Relaxed structures from a DFT study of Bi on Mo's site at the coherent twin boundary on (112) in Mo (Im-3m)

They can include metastable forms and reference structures, such as a clean host or a free molecule. Learned potentials proposed many of the starting structures, and made any amorphous part.

A guest at one site (BiMo167), relaxed in r2SCAN with the slip held:
168
Lattice="0 -8.9119 0 8.1861 4.4559 0 0 0 36.1514" pbc="T T T"
Mo 0.903 -6.684 1.212
Mo 3.636 -6.684 1.212
Mo 0.905 -2.228 1.213
Mo 3.634 -2.228 1.213
Mo 6.359 -2.228 1.209
Mo 6.359 2.228 1.215
Mo 2.725 -4.457 2.496
Mo 5.457 -4.453 2.494
Mo 8.181 -4.457 2.497
Mo 2.725 0.001 2.496
Mo 5.457 -0.002 2.494
Mo 8.181 0.001 2.497
Mo 1.821 -6.684 3.772
Mo 1.822 -2.228 3.788
Mo 4.547 -2.228 3.792
Mo 7.277 -2.228 3.781
Mo 4.546 2.228 3.797
Mo 7.276 2.228 3.783
Mo 3.656 -4.462 5.052
Mo 6.373 -4.46 5.071
Mo 0.918 -4.444 5.052
Mo 0.918 -0.012 5.052
Mo 3.656 0.006 5.052
Mo 6.373 0.004 5.071
Mo 2.733 -6.684 6.327
Mo 8.173 -2.228 6.288
Mo 2.727 -2.228 6.355
Mo 5.437 -2.228 6.355
Mo 5.469 2.228 6.356
Mo 8.174 2.228 6.357
Mo 4.558 -4.465 7.616
Mo 7.263 -4.463 7.619
Mo 1.854 -4.403 7.576
Mo 1.854 -0.053 7.576
Mo 4.558 0.009 7.616
Mo 7.263 0.007 7.619
Bi 0.848 -6.684 8.986
Mo 3.715 -6.684 8.986
Mo 0.903 -2.228 8.986
Mo 3.619 -2.228 8.986
Mo 6.21 -2.228 8.986
Mo 6.383 2.228 8.986
Mo 4.558 -4.465 10.356
Mo 7.263 -4.463 10.353
Mo 1.854 -4.403 10.395
Mo 1.854 -0.053 10.395
Mo 4.558 0.009 10.356
Mo 7.263 0.007 10.353
Mo 2.733 -6.684 11.644
Mo 2.727 -2.228 11.617
Mo 5.437 -2.228 11.617
Mo 5.469 2.228 11.616
Mo 8.174 2.228 11.615
Mo 8.173 -2.228 11.684
Mo 3.656 -4.462 12.92
Mo 6.373 -4.46 12.901
Mo 0.918 -4.444 12.92
Mo 0.918 -0.012 12.92
Mo 3.656 0.006 12.92
Mo 6.373 0.004 12.901
Mo 1.821 -6.684 14.2
Mo 1.822 -2.228 14.184
Mo 4.547 -2.228 14.18
Mo 7.277 -2.228 14.191
Mo 4.546 2.228 14.175
Mo 7.276 2.228 14.189
Mo 2.725 -4.457 15.476
Mo 5.457 -4.453 15.478
Mo 8.181 -4.457 15.475
Mo 2.725 0.001 15.476
Mo 5.457 -0.002 15.478
Mo 8.181 0.001 15.475
Mo 0.903 -6.684 16.76
Mo 3.636 -6.684 16.76
Mo 0.905 -2.228 16.759
Mo 3.634 -2.228 16.759
Mo 6.359 -2.228 16.763
Mo 6.359 2.228 16.757
Mo 1.815 -4.455 18.042
Mo 4.543 -4.457 18.043
Mo 7.273 -4.456 18.043
Mo 1.815 -0.001 18.042
Mo 4.543 0.001 18.043
Mo 7.273 0 18.043
Mo 2.726 -6.684 19.324
Mo 2.727 -2.228 19.325
Mo 5.456 -2.228 19.322
Mo 8.184 -2.228 19.324
Mo 5.455 2.228 19.325
Mo 8.183 2.228 19.322
Mo 0.909 -4.455 20.608
Mo 3.638 -4.455 20.608
Mo 6.366 -4.456 20.608
Mo 0.909 -0.001 20.608
Mo 3.638 -0.001 20.608
Mo 6.366 0 20.608
Mo 1.815 -6.684 21.896
Mo 1.813 -2.228 21.896
Mo 4.543 -2.228 21.896
Mo 7.272 -2.228 21.895
Mo 4.543 2.228 21.895
Mo 7.272 2.228 21.896
Mo 2.721 -4.457 23.173
Mo 5.45 -4.456 23.173
Mo 8.178 -4.456 23.173
Mo 2.721 0.001 23.173
Mo 5.45 0 23.173
Mo 8.178 0 23.173
Mo 0.919 -6.684 24.458
Mo 3.648 -6.684 24.458
Mo 0.92 -2.228 24.457
Mo 3.649 -2.228 24.457
Mo 6.377 -2.228 24.458
Mo 6.377 2.228 24.457
Mo 1.822 -4.456 25.708
Mo 4.55 -4.456 25.709
Mo 7.279 -4.456 25.708
Mo 1.822 0 25.708
Mo 4.55 0 25.709
Mo 7.279 0 25.708
Mo 0.025 -6.684 27.062
Mo 2.754 -6.684 27.062
Mo 0.025 -2.228 27.062
Mo 2.754 -2.228 27.062
Mo 5.483 -2.228 27.062
Mo 5.483 2.228 27.062
Mo 1.822 -4.456 28.415
Mo 4.55 -4.456 28.415
Mo 7.279 -4.456 28.415
Mo 1.822 0 28.415
Mo 4.55 0 28.415
Mo 7.279 0 28.415
Mo 0.919 -6.684 29.665
Mo 3.648 -6.684 29.665
Mo 0.92 -2.228 29.666
Mo 3.649 -2.228 29.666
Mo 6.377 -2.228 29.665
Mo 6.377 2.228 29.666
Mo 2.721 -4.457 30.95
Mo 5.45 -4.456 30.951
Mo 8.178 -4.456 30.951
Mo 2.721 0.001 30.95
Mo 5.45 0 30.951
Mo 8.178 0 30.951
Mo 1.815 -6.684 32.227
Mo 1.813 -2.228 32.228
Mo 4.543 -2.228 32.227
Mo 7.272 -2.228 32.228
Mo 4.543 2.228 32.228
Mo 7.272 2.228 32.227
Mo 0.909 -4.455 33.515
Mo 3.638 -4.455 33.515
Mo 6.366 -4.456 33.515
Mo 0.909 -0.001 33.515
Mo 3.638 -0.001 33.515
Mo 6.366 0 33.515
Mo 2.726 -6.684 34.799
Mo 2.727 -2.228 34.799
Mo 5.456 -2.228 34.801
Mo 8.184 -2.228 34.799
Mo 5.455 2.228 34.798
Mo 8.183 2.228 34.801
Mo 1.815 -4.455 36.082
Mo 4.543 -4.457 36.08
Mo 7.273 -4.456 36.08
Mo 1.815 -0.001 36.082
Mo 4.543 0.001 36.08
Mo 7.273 0 36.08

A guest at one site (BiMo167), relaxed in r2SCAN with the slip held:
168
Lattice="0 -8.9119 0 8.1861 4.4559 0 0 0 36.1514" pbc="T T T"
Mo 0.903 -6.684 1.214
Mo 3.635 -6.686 1.211
Mo 0.903 -2.228 1.214
Mo 3.635 -2.226 1.211
Mo 6.368 -2.23 1.213
Mo 6.368 2.23 1.213
Mo 2.727 -4.456 2.498
Mo 5.454 -4.456 2.501
Mo 0 0 2.495
Mo 2.728 0 2.484
Mo 5.446 0 2.513
Mo 8.182 0 2.493
Mo 1.824 -6.67 3.777
Mo 1.824 -2.241 3.777
Mo 4.562 -2.22 3.778
Mo 7.274 -2.222 3.787
Mo 4.562 2.22 3.778
Mo 7.274 2.222 3.787
Mo 0.891 0 5.007
Mo 0.912 -4.456 5.065
Mo 3.655 -4.456 5.058
Mo 6.361 -4.456 5.064
Mo 3.651 0 5.069
Mo 6.413 0 5.074
Mo 2.763 -6.621 6.319
Mo 2.763 -2.291 6.319
Mo 5.463 -2.227 6.356
Mo 8.18 -2.241 6.377
Mo 5.463 2.227 6.356
Mo 8.18 2.241 6.377
Mo 1.84 -4.456 7.613
Mo 4.572 -4.456 7.623
Mo 7.18 -4.456 7.631
Mo 4.686 0 7.611
Mo 7.313 0 7.618
Bi 1.864 0 7.68
Mo 3.647 -6.666 9.008
Mo 0.858 -6.608 9.04
Mo 0.858 -2.304 9.04
Mo 3.647 -2.246 9.008
Mo 6.346 -2.219 9.015
Mo 6.346 2.219 9.015
Mo 4.536 -4.456 10.337
Mo 1.799 -4.456 10.352
Mo 7.271 -4.456 10.378
Mo 1.816 0 10.445
Mo 4.549 0 10.362
Mo 7.263 0 10.363
Mo 2.725 -6.677 11.63
Mo 2.725 -2.235 11.63
Mo 5.447 -2.227 11.622
Mo 8.166 -2.223 11.62
Mo 5.447 2.227 11.622
Mo 8.166 2.223 11.62
Mo 0.909 -4.456 12.902
Mo 3.635 -4.456 12.89
Mo 6.363 -4.456 12.901
Mo 0.912 0 12.905
Mo 3.643 0 12.911
Mo 6.363 0 12.908
Mo 1.819 -6.683 14.184
Mo 1.819 -2.229 14.184
Mo 4.549 -2.228 14.186
Mo 7.276 -2.231 14.183
Mo 4.549 2.228 14.186
Mo 7.276 2.231 14.183
Mo 2.724 -4.456 15.471
Mo 5.45 -4.456 15.468
Mo 8.18 -4.456 15.477
Mo 2.722 0 15.472
Mo 5.454 0 15.47
Mo 8.181 0 15.472
Mo 0.906 -6.684 16.757
Mo 3.636 -6.685 16.755
Mo 0.906 -2.228 16.757
Mo 3.636 -2.227 16.755
Mo 6.365 -2.227 16.759
Mo 6.365 2.227 16.759
Mo 1.82 -4.456 18.037
Mo 4.549 -4.456 18.039
Mo 7.276 -4.456 18.036
Mo 1.821 0 18.039
Mo 4.547 0 18.039
Mo 7.275 0 18.037
Mo 0.004 -6.684 19.32
Mo 2.732 -6.684 19.32
Mo 0.004 -2.228 19.32
Mo 2.732 -2.228 19.32
Mo 5.46 -2.229 19.319
Mo 5.46 2.229 19.319
Mo 0.914 -4.456 20.604
Mo 3.643 -4.456 20.604
Mo 6.372 -4.456 20.606
Mo 0.914 0 20.603
Mo 3.645 0 20.604
Mo 6.373 0 20.605
Mo 1.821 -6.684 21.892
Mo 1.821 -2.228 21.892
Mo 4.548 -2.228 21.892
Mo 7.277 -2.228 21.892
Mo 4.548 2.228 21.892
Mo 7.277 2.228 21.892
Mo 2.726 -4.456 23.17
Mo 5.455 -4.456 23.168
Mo 8.184 -4.456 23.17
Mo 2.726 0 23.169
Mo 5.456 0 23.169
Mo 8.184 0 23.169
Mo 0.924 -6.684 24.454
Mo 3.653 -6.684 24.454
Mo 0.924 -2.228 24.454
Mo 3.653 -2.228 24.454
Mo 6.382 -2.228 24.454
Mo 6.382 2.228 24.454
Mo 1.827 -4.456 25.705
Mo 4.554 -4.456 25.705
Mo 7.283 -4.456 25.705
Mo 1.827 0 25.706
Mo 4.554 0 25.705
Mo 7.284 0 25.707
Mo 0.021 -6.684 27.058
Mo 2.749 -6.684 27.058
Mo 0.021 -2.228 27.058
Mo 2.749 -2.228 27.058
Mo 5.479 -2.228 27.059
Mo 5.479 2.228 27.059
Mo 1.811 -4.456 28.411
Mo 4.541 -4.456 28.412
Mo 7.269 -4.456 28.411
Mo 1.811 0 28.413
Mo 4.543 0 28.411
Mo 7.269 0 28.414
Mo 0.912 -6.684 29.664
Mo 3.641 -6.684 29.663
Mo 0.912 -2.228 29.664
Mo 3.641 -2.228 29.663
Mo 6.369 -2.229 29.664
Mo 6.369 2.229 29.664
Mo 2.714 -4.456 30.949
Mo 5.442 -4.456 30.948
Mo 2.715 0 30.948
Mo 5.442 0 30.949
Mo 8.172 0 30.949
Mo 8.171 -4.456 30.951
Mo 1.809 -6.683 32.225
Mo 1.809 -2.229 32.225
Mo 4.538 -2.229 32.227
Mo 7.265 -2.228 32.225
Mo 4.538 2.229 32.227
Mo 7.265 2.228 32.225
Mo 0.903 -4.456 33.515
Mo 3.633 -4.456 33.513
Mo 6.363 -4.456 33.515
Mo 0.905 0 33.511
Mo 3.631 0 33.514
Mo 6.362 0 33.513
Mo 2.723 -6.685 34.799
Mo 2.723 -2.227 34.799
Mo 5.45 -2.227 34.796
Mo 8.181 -2.228 34.796
Mo 5.45 2.227 34.796
Mo 8.181 2.228 34.796
Mo 1.814 -4.456 36.079
Mo 4.542 -4.456 36.081
Mo 7.269 -4.456 36.076
Mo 1.814 0 36.085
Mo 4.545 0 36.081
Mo 7.266 0 36.084

A guest at one site (BiMo167), relaxed in r2SCAN with the slip held:
168
Lattice="0 -8.9119 0 8.1861 4.4559 0 0 0 36.1514" pbc="T T T"
Mo 0.912 -6.684 1.199
Mo 3.63 -6.684 1.226
Mo 0.91 -2.228 1.216
Mo 3.636 -2.228 1.22
Mo 6.368 -2.228 1.217
Mo 6.365 2.228 1.213
Mo 2.739 -4.465 2.489
Mo 5.45 -4.464 2.497
Mo 0.002 -4.44 2.488
Mo 0.002 -0.015 2.488
Mo 2.739 0.009 2.489
Mo 5.45 0.008 2.497
Mo 7.254 -2.228 3.71
Mo 1.828 -6.684 3.789
Mo 1.829 -2.228 3.792
Mo 4.532 -2.228 3.791
Mo 4.576 2.228 3.798
Mo 7.262 2.228 3.788
Mo 0.943 -4.384 5.032
Mo 0.943 -0.072 5.032
Mo 3.651 -4.452 5.07
Mo 6.366 -4.458 5.085
Mo 3.651 -0.004 5.07
Mo 6.366 0.002 5.085
Mo 2.811 -6.684 6.354
Mo 2.716 -2.228 6.382
Mo 5.36 -2.228 6.379
Bi 8.179 -2.228 6.403
Mo 5.438 2.228 6.372
Mo 8.172 2.228 6.372
Mo 1.824 -4.45 7.629
Mo 1.824 -0.006 7.629
Mo 4.534 -4.459 7.65
Mo 7.23 -4.537 7.688
Mo 4.534 0.003 7.65
Mo 7.23 0.082 7.688
Mo 3.634 -6.684 9.011
Mo 0.912 -2.228 9.014
Mo 3.599 -2.228 9.002
Mo 6.32 -2.228 9.029
Mo 6.349 2.228 8.999
Mo 0.939 -6.684 9.073
Mo 1.831 -4.455 10.361
Mo 4.552 -4.464 10.362
Mo 7.288 -4.454 10.377
Mo 1.831 -0.001 10.361
Mo 4.552 0.008 10.362
Mo 7.288 -0.002 10.377
Mo 0.002 -6.684 11.625
Mo 2.727 -6.684 11.625
Mo 2.725 -2.228 11.616
Mo 5.46 -2.228 11.592
Mo 5.454 2.228 11.622
Mo 8.178 2.228 11.609
Mo 0.924 -4.455 12.904
Mo 3.652 -4.452 12.901
Mo 6.379 -4.454 12.9
Mo 0.924 -0.001 12.904
Mo 3.652 -0.004 12.901
Mo 6.379 -0.002 12.9
Mo 1.825 -6.684 14.18
Mo 1.823 -2.228 14.18
Mo 4.552 -2.228 14.183
Mo 7.28 -2.228 14.177
Mo 4.553 2.228 14.182
Mo 7.283 2.228 14.18
Mo 2.729 -4.456 15.469
Mo 5.456 -4.456 15.469
Mo 2.729 0 15.469
Mo 5.456 0.001 15.469
Mo 8.184 0.001 15.47
Mo 8.184 4.455 15.47
Mo 3.638 -2.228 16.75
Mo 0.908 -6.684 16.752
Mo 3.637 -6.684 16.752
Mo 0.909 -2.228 16.752
Mo 6.366 -2.228 16.752
Mo 6.365 2.228 16.752
Mo 1.818 -4.455 18.035
Mo 4.547 -4.456 18.034
Mo 7.276 -4.456 18.034
Mo 1.818 -0.001 18.035
Mo 4.547 0 18.034
Mo 7.276 0 18.034
Mo 2.728 -6.684 19.317
Mo 2.727 -2.228 19.317
Mo 5.455 -2.228 19.316
Mo 8.185 -2.228 19.316
Mo 5.456 2.228 19.316
Mo 8.185 2.228 19.316
Mo 0.908 -4.456 20.601
Mo 3.637 -4.456 20.602
Mo 6.366 -4.456 20.601
Mo 0.908 0 20.601
Mo 3.637 0 20.602
Mo 6.366 0 20.601
Mo 1.812 -6.684 21.889
Mo 1.812 -2.228 21.889
Mo 4.541 -2.228 21.89
Mo 7.269 -2.228 21.89
Mo 4.541 2.228 21.89
Mo 7.269 2.228 21.889
Mo 2.717 -4.456 23.166
Mo 5.446 -4.456 23.167
Mo 8.175 -4.456 23.167
Mo 2.717 0 23.166
Mo 5.446 0 23.167
Mo 8.175 0 23.167
Mo 0.914 -6.684 24.451
Mo 3.642 -6.684 24.451
Mo 0.914 -2.228 24.451
Mo 3.642 -2.228 24.451
Mo 6.371 -2.228 24.452
Mo 6.371 2.228 24.452
Mo 1.814 -4.456 25.703
Mo 4.542 -4.456 25.703
Mo 7.271 -4.457 25.704
Mo 1.814 0 25.703
Mo 4.542 0 25.703
Mo 7.271 0.001 25.704
Mo 0.012 -6.684 27.057
Mo 2.741 -6.684 27.057
Mo 0.013 -2.228 27.057
Mo 2.742 -2.228 27.056
Mo 5.469 -2.228 27.056
Mo 5.471 2.228 27.058
Mo 1.819 -4.457 28.408
Mo 4.549 -4.455 28.411
Mo 7.276 -4.455 28.411
Mo 1.819 0.001 28.408
Mo 4.549 -0.001 28.411
Mo 7.276 -0.001 28.411
Mo 0.922 -6.684 29.664
Mo 3.649 -6.684 29.663
Mo 0.919 -2.228 29.663
Mo 3.647 -2.228 29.663
Mo 6.377 -2.228 29.665
Mo 6.377 2.228 29.663
Mo 2.726 -4.454 30.949
Mo 5.452 -4.456 30.948
Mo 2.726 -0.002 30.949
Mo 5.452 0 30.948
Mo 8.183 0.001 30.947
Mo 8.183 4.455 30.947
Mo 1.818 -6.684 32.225
Mo 1.818 -2.228 32.225
Mo 4.549 -2.228 32.228
Mo 7.276 -2.228 32.222
Mo 4.547 2.228 32.225
Mo 7.274 2.228 32.227
Mo 0.914 -4.457 33.513
Mo 3.641 -4.456 33.511
Mo 6.374 -4.457 33.511
Mo 0.914 0.001 33.513
Mo 3.641 0.001 33.511
Mo 6.374 0.001 33.511
Mo 0.001 -6.684 34.802
Mo 2.734 -6.684 34.799
Mo 0.004 -2.228 34.799
Mo 2.732 -2.228 34.797
Mo 5.457 -2.228 34.792
Mo 5.456 2.228 34.801
Mo 1.822 -4.458 36.08
Mo 4.555 -4.454 36.08
Mo 7.277 -4.454 36.083
Mo 1.822 0.002 36.08
Mo 4.555 -0.002 36.08
Mo 7.277 -0.002 36.083

A guest at one site (BiMo167), relaxed in r2SCAN with the slip held:
168
Lattice="0 -8.9119 0 8.1861 4.4559 0 0 0 36.1514" pbc="T T T"
Bi 0.911 -6.684 1.235
Mo 3.73 -6.684 1.229
Mo 0.91 -2.228 1.235
Mo 3.643 -2.228 1.239
Mo 6.278 -2.228 1.235
Mo 6.362 2.228 1.227
Mo 2.739 -4.454 2.533
Mo 5.451 -4.459 2.538
Mo 2.739 -0.002 2.533
Mo 5.451 0.003 2.538
Mo 8.153 0.078 2.568
Mo 8.153 4.378 2.568
Mo 1.839 -2.228 3.832
Mo 4.528 -2.228 3.819
Mo 7.278 -2.228 3.834
Mo 4.575 2.228 3.834
Mo 7.276 2.228 3.827
Mo 1.851 -6.684 3.906
Mo 0.919 -4.443 5.12
Mo 3.655 -4.448 5.113
Mo 6.369 -4.447 5.117
Mo 0.919 -0.013 5.12
Mo 3.655 -0.008 5.113
Mo 6.369 -0.009 5.117
Mo 2.726 -6.684 6.397
Mo 2.728 -2.228 6.396
Mo 5.462 -2.228 6.383
Mo 8.178 -2.228 6.409
Mo 5.456 2.228 6.388
Mo 8.18 2.228 6.392
Mo 1.825 -4.458 7.648
Mo 4.55 -4.456 7.649
Mo 1.825 0.002 7.648
Mo 4.55 0 7.649
Mo 7.279 -4.454 7.652
Mo 7.279 -0.002 7.652
Mo 0.899 -6.684 9.002
Mo 3.631 -6.684 9.008
Mo 0.897 -2.228 9.005
Mo 3.627 -2.228 8.998
Mo 6.353 -2.228 9.002
Mo 6.356 2.228 9.007
Mo 1.823 -4.454 10.358
Mo 4.553 -4.456 10.36
Mo 7.28 -4.456 10.359
Mo 1.823 -0.002 10.358
Mo 4.553 0 10.36
Mo 7.28 0 10.359
Mo 2.722 -6.684 11.608
Mo 2.723 -2.228 11.609
Mo 5.45 -2.228 11.609
Mo 8.18 -2.228 11.609
Mo 5.452 2.228 11.609
Mo 8.18 2.228 11.609
Mo 0.92 -4.455 12.894
Mo 3.648 -4.456 12.894
Mo 6.377 -4.456 12.895
Mo 0.92 0 12.894
Mo 3.648 0 12.894
Mo 6.377 0 12.895
Mo 1.824 -6.684 14.171
Mo 1.824 -2.228 14.171
Mo 4.553 -2.228 14.17
Mo 7.281 -2.228 14.17
Mo 4.553 2.228 14.171
Mo 7.282 2.228 14.17
Mo -0.001 -4.456 15.46
Mo 2.728 -4.456 15.46
Mo 5.456 -4.456 15.459
Mo -0.001 0 15.46
Mo 2.728 0 15.46
Mo 5.456 0 15.459
Mo 0.909 -6.684 16.744
Mo 3.638 -6.684 16.744
Mo 0.909 -2.228 16.744
Mo 3.637 -2.228 16.744
Mo 6.366 -2.228 16.744
Mo 6.367 2.228 16.744
Mo 1.819 -4.456 18.026
Mo 4.548 -4.456 18.026
Mo 7.277 -4.456 18.026
Mo 1.819 0 18.026
Mo 4.548 0 18.026
Mo 7.277 0 18.026
Mo 0.001 -6.684 19.308
Mo 2.729 -6.684 19.308
Mo 0.001 -2.228 19.308
Mo 2.73 -2.228 19.308
Mo 5.458 -2.228 19.308
Mo 5.458 2.228 19.308
Mo 0.911 -4.456 20.593
Mo 3.639 -4.456 20.592
Mo 6.368 -4.456 20.592
Mo 0.911 0 20.593
Mo 3.639 0 20.592
Mo 6.368 0 20.592
Mo 1.815 -6.684 21.881
Mo 1.815 -2.228 21.881
Mo 4.543 -2.228 21.881
Mo 7.272 -2.228 21.881
Mo 4.543 2.228 21.881
Mo 7.272 2.228 21.881
Mo 2.719 -4.456 23.158
Mo 5.448 -4.456 23.157
Mo 8.176 -4.456 23.158
Mo 2.719 0 23.158
Mo 5.448 0 23.157
Mo 8.176 0 23.158
Mo 0.914 -6.684 24.443
Mo 3.644 -6.684 24.442
Mo 0.915 -2.228 24.444
Mo 3.644 -2.228 24.443
Mo 6.372 -2.228 24.443
Mo 6.373 2.228 24.443
Mo 1.814 -4.455 25.695
Mo 4.543 -4.456 25.694
Mo 7.271 -4.456 25.695
Mo 1.814 -0.001 25.695
Mo 4.543 0 25.694
Mo 7.271 0 25.695
Mo 0.011 -6.684 27.047
Mo 2.738 -6.684 27.047
Mo 2.741 -2.228 27.049
Mo 5.467 2.228 27.048
Mo 0.011 -2.228 27.051
Mo 5.47 -2.228 27.05
Mo 1.814 -4.457 28.402
Mo 4.542 -4.458 28.398
Mo 7.273 -4.457 28.4
Mo 1.814 0.001 28.402
Mo 4.542 0.002 28.398
Mo 7.273 0.001 28.4
Mo 6.368 -2.228 29.649
Mo 0.912 -6.684 29.657
Mo 3.645 -6.684 29.656
Mo 0.916 -2.228 29.655
Mo 3.643 -2.228 29.653
Mo 6.368 2.228 29.659
Mo 2.72 -4.458 30.938
Mo 5.452 -4.454 30.94
Mo 8.175 -4.455 30.941
Mo 2.72 0.002 30.938
Mo 5.452 -0.002 30.94
Mo 8.175 -0.001 30.941
Mo 1.815 -6.684 32.204
Mo 1.815 -2.228 32.222
Mo 4.539 -2.228 32.225
Mo 7.27 -2.228 32.219
Mo 4.533 2.228 32.23
Mo 7.269 2.228 32.219
Mo 3.647 -4.464 33.5
Mo 6.36 -4.465 33.503
Mo 0.911 -4.443 33.498
Mo 0.911 -0.013 33.498
Mo 3.647 0.008 33.5
Mo 6.36 0.009 33.503
Mo 8.158 -2.228 34.717
Mo 2.732 -6.684 34.792
Mo 2.734 -2.228 34.8
Mo 5.437 -2.228 34.793
Mo 5.482 2.228 34.804
Mo 8.171 2.228 34.793
Mo 1.85 -4.381 36.048
Mo 1.85 -0.075 36.048
Mo 4.554 -4.453 36.082
Mo 7.268 -4.458 36.089
Mo 4.554 -0.003 36.082
Mo 7.268 0.002 36.089

A guest at one site (BiMo167), relaxed in r2SCAN with the slip held:
168
Lattice="0 -8.9119 0 8.1861 4.4559 0 0 0 36.1514" pbc="T T T"
Mo 3.647 -6.682 1.245
Mo 3.647 -2.229 1.245
Mo 6.36 -2.225 1.25
Mo 6.36 2.225 1.25
Mo 0.877 -6.608 1.285
Mo 0.877 -2.304 1.285
Mo 2.743 -4.456 2.542
Mo 5.431 -4.456 2.53
Mo 8.182 -4.456 2.544
Mo 5.476 0 2.542
Mo 8.18 0 2.537
Mo 2.753 0 2.616
Mo 1.822 -6.672 3.841
Mo 1.822 -2.24 3.841
Mo 4.56 -2.235 3.834
Mo 7.272 -2.235 3.838
Mo 4.56 2.235 3.834
Mo 7.272 2.235 3.838
Mo 0.917 -4.456 5.105
Mo 3.648 -4.456 5.108
Mo 6.385 -4.456 5.097
Mo 0.916 0 5.12
Mo 3.652 0 5.108
Mo 6.379 0 5.103
Mo 2.723 -6.684 6.394
Mo 2.723 -2.228 6.394
Mo 5.447 -2.228 6.396
Mo 8.178 -2.23 6.398
Mo 5.447 2.228 6.396
Mo 8.178 2.23 6.398
Mo 1.821 -4.456 7.648
Mo 4.556 -4.456 7.644
Mo 7.278 -4.456 7.647
Mo 1.827 0 7.641
Mo 7.277 0 7.65
Mo 4.552 0 7.655
Mo 0.899 -6.685 9.002
Mo 3.627 -6.682 9.004
Mo 0.899 -2.227 9.002
Mo 3.627 -2.229 9.004
Mo 6.357 -2.227 9.005
Mo 6.357 2.227 9.005
Mo 1.827 -4.456 10.357
Mo 4.553 -4.456 10.354
Mo 7.282 -4.456 10.357
Mo 1.826 0 10.355
Mo 4.557 0 10.356
Mo 7.286 0 10.357
Mo 2.726 -6.685 11.607
Mo 2.726 -2.227 11.607
Mo 5.454 -2.228 11.608
Mo 8.182 -2.228 11.607
Mo 5.454 2.228 11.608
Mo 8.182 2.228 11.607
Mo 0.921 -4.456 12.893
Mo 3.65 -4.456 12.892
Mo 6.378 -4.456 12.892
Mo 0.921 0 12.892
Mo 3.649 0 12.893
Mo 6.378 0 12.893
Mo 1.825 -6.684 14.169
Mo 1.825 -2.228 14.169
Mo 4.554 -2.228 14.169
Mo 7.283 -2.228 14.169
Mo 4.554 2.228 14.169
Mo 7.283 2.228 14.169
Mo 0 -4.456 15.457
Mo 2.728 -4.456 15.458
Mo 5.457 -4.456 15.458
Mo -0.001 0 15.457
Mo 2.728 0 15.458
Mo 5.457 0 15.457
Mo 0.909 -6.684 16.742
Mo 3.638 -6.684 16.742
Mo 0.909 -2.228 16.742
Mo 3.638 -2.228 16.742
Mo 6.367 -2.228 16.742
Mo 6.367 2.228 16.742
Mo 1.819 -4.456 18.024
Mo 4.548 -4.456 18.024
Mo 7.276 -4.456 18.024
Mo 1.819 0 18.024
Mo 4.548 0 18.024
Mo 7.277 0 18.024
Mo 0 -6.684 19.306
Mo 2.729 -6.684 19.306
Mo 0 -2.228 19.306
Mo 2.729 -2.228 19.306
Mo 5.458 -2.228 19.306
Mo 5.458 2.228 19.306
Mo 0.91 -4.456 20.59
Mo 3.639 -4.456 20.59
Mo 6.367 -4.456 20.59
Mo 0.91 0 20.59
Mo 3.639 0 20.59
Mo 6.368 0 20.59
Mo 1.813 -6.684 21.879
Mo 1.813 -2.228 21.879
Mo 4.542 -2.228 21.878
Mo 7.271 -2.228 21.878
Mo 4.542 2.228 21.878
Mo 7.271 2.228 21.878
Mo 2.717 -4.456 23.155
Mo 5.446 -4.456 23.155
Mo 8.175 -4.456 23.155
Mo 2.717 0 23.156
Mo 5.446 0 23.156
Mo 8.175 0 23.155
Mo 0.913 -6.685 24.441
Mo 3.642 -6.683 24.441
Mo 0.913 -2.227 24.441
Mo 3.642 -2.228 24.441
Mo 6.37 -2.228 24.44
Mo 6.37 2.228 24.44
Mo 1.811 -4.456 25.69
Mo 4.538 -4.456 25.691
Mo 7.268 -4.456 25.691
Mo 1.812 0 25.692
Mo 4.542 0 25.691
Mo 7.271 0 25.694
Mo 0.012 -6.682 27.043
Mo 2.739 -6.685 27.046
Mo 0.012 -2.229 27.043
Mo 2.739 -2.227 27.046
Mo 5.467 -2.229 27.043
Mo 5.467 2.229 27.043
Mo 1.817 -4.456 28.399
Mo 4.547 -4.456 28.398
Mo 7.273 -4.456 28.393
Mo 1.811 0 28.407
Mo 4.546 0 28.401
Mo 7.268 0 28.404
Mo 0.915 -6.684 29.654
Mo 3.646 -6.686 29.65
Mo 0.915 -2.228 29.654
Mo 3.646 -2.226 29.65
Mo 6.378 -2.228 29.652
Mo 6.378 2.228 29.652
Mo 2.721 -4.456 30.943
Mo 5.445 -4.456 30.945
Mo 8.173 -4.456 30.94
Mo 2.722 0 30.927
Mo 8.176 0 30.94
Mo 5.439 0 30.951
Mo 1.817 -6.672 32.206
Mo 1.817 -2.24 32.206
Mo 4.553 -2.221 32.209
Mo 7.264 -2.221 32.213
Mo 4.553 2.221 32.209
Mo 7.264 2.221 32.213
Mo 0.885 0 33.432
Mo 0.895 -4.456 33.505
Mo 3.644 -4.456 33.511
Mo 6.348 -4.456 33.505
Mo 3.643 0 33.503
Mo 6.394 0 33.518
Mo 2.761 -6.608 34.763
Mo 2.761 -2.304 34.763
Mo 5.464 -2.231 34.798
Mo 8.178 -2.226 34.803
Mo 5.464 2.231 34.798
Mo 8.178 2.226 34.803
Mo 1.819 -4.456 36.1
Mo 4.551 -4.456 36.104
Mo 7.187 -4.456 36.105
Bi 1.819 0 36.1
Mo 4.637 0 36.095
Mo 7.273 0 36.095
